Relaxed structures: R-3c AlF3(10-14) on I4/mmm Na2HgO2(110)

2 cells of AlF3(10-14) on 2 of Na2HgO2(110), with [1-210] along [1-10]; the film is strained by −1.2% and −3.9% in the plane and +0.3% along its normal. The learned potential PET-MAD placed the film on the substrate, for up to three pairs of terminations. DFT then relaxed up to 6 Å on each side of the interface, with the rest of the substrate held and the rest of the film rigid, and the same atoms of each slab alone.

The strained slab of R-3c AlF3(10-14) alone (32 Al and 96 F atoms), relaxed in r2SCAN+rVV10:
128
Lattice="4.7362 0 0 0 13.312 0 0 0 33.6" pbc="T T F"
F 1.966 2.372 6.796
F 4.717 5.686 6.766
F 1.938 9.012 6.769
F 4.702 12.339 6.769
F 1.578 0.294 8.131
Al 1.045 1.99 8.113
F 0.327 3.619 8.138
Al 0.872 5.314 8.105
F 1.581 6.949 8.139
Al 1.04 8.643 8.105
F 0.328 10.277 8.133
Al 0.868 11.971 8.103
F 4.261 1.478 8.963
F 2.388 4.804 8.959
F 4.26 8.135 8.957
F 2.383 11.464 8.962
F 1.926 2.297 9.614
F 4.717 5.62 9.601
F 1.928 8.948 9.604
F 4.72 12.277 9.603
F 2.722 0.106 10.544
Al 3.358 1.758 10.535
F 3.93 3.433 10.548
Al 3.292 5.085 10.532
F 2.718 6.758 10.542
Al 3.356 8.411 10.532
F 3.928 10.088 10.541
Al 3.292 11.742 10.533
F 0.05 1.268 11.499
F 1.863 4.598 11.499
F 0.051 7.927 11.497
F 1.862 11.257 11.498
F 2.419 2.044 12.068
F 4.235 5.373 12.062
F 2.415 8.702 12.063
F 4.233 12.033 12.066
Al 0.956 1.569 13.034
F 0.369 3.232 13.037
Al 0.955 4.899 13.034
F 1.547 6.563 13.036
Al 0.956 8.225 13.034
F 0.369 9.888 13.037
Al 0.955 11.555 13.034
F 1.547 13.219 13.036
F 4.263 1.111 14.027
F 2.387 4.439 14.03
F 4.263 7.767 14.027
F 2.387 11.095 14.03
F 1.894 1.893 14.537
F 0.013 5.223 14.541
F 1.894 8.549 14.537
F 0.013 11.879 14.541
Al 3.323 1.434 15.537
F 3.915 3.098 15.538
Al 3.324 4.76 15.536
F 2.738 6.422 15.539
Al 3.323 8.09 15.537
F 3.915 9.754 15.538
Al 3.324 11.416 15.536
F 2.738 13.078 15.539
F 0.019 0.974 16.533
F 1.895 4.302 16.53
F 0.019 7.63 16.533
F 1.895 10.958 16.53
F 2.381 1.758 17.043
F 4.262 5.084 17.04
F 2.381 8.414 17.043
F 4.262 11.74 17.04
Al 0.956 1.294 18.038
F 0.369 2.957 18.041
Al 0.955 4.625 18.039
F 1.547 6.289 18.041
Al 0.956 7.951 18.038
F 0.369 9.613 18.041
Al 0.955 11.281 18.039
F 1.547 12.945 18.041
F 4.263 0.837 19.032
F 2.387 4.164 19.035
F 4.263 7.493 19.032
F 2.387 10.821 19.035
F 1.894 1.619 19.542
F 0.013 4.949 19.546
F 1.894 8.275 19.542
F 0.013 11.605 19.546
Al 3.323 1.159 20.541
F 3.915 2.824 20.543
Al 3.324 4.485 20.541
F 2.738 6.148 20.544
Al 3.323 7.815 20.541
F 3.915 9.48 20.543
Al 3.324 11.141 20.541
F 2.738 12.804 20.544
F 0.047 0.676 21.509
F 1.859 4.003 21.504
F 0.047 7.332 21.509
F 1.859 10.659 21.504
F 2.419 1.46 22.079
F 4.229 4.789 22.078
F 2.419 8.116 22.079
F 4.229 11.445 22.078
Al 0.987 0.969 23.043
F 0.354 2.623 23.023
Al 0.927 4.302 23.04
F 1.572 5.952 23.024
Al 0.987 7.625 23.043
F 0.354 9.279 23.023
Al 0.927 10.958 23.04
F 1.572 12.608 23.024
F 4.3 0.428 23.985
F 2.357 3.752 23.968
F 4.3 7.084 23.985
F 2.357 10.408 23.968
F 1.887 1.255 24.618
F 0.023 4.58 24.614
F 1.887 7.911 24.618
F 0.023 11.236 24.614
F 3.964 2.425 25.422
F 2.703 5.751 25.416
F 3.964 9.081 25.422
F 2.703 12.407 25.416
Al 3.393 0.741 25.481
Al 3.251 4.062 25.469
Al 3.393 7.397 25.481
Al 3.251 10.718 25.469
F 4.194 0.41 26.893
F 2.401 3.721 26.851
F 4.194 7.066 26.893
F 2.401 10.377 26.851
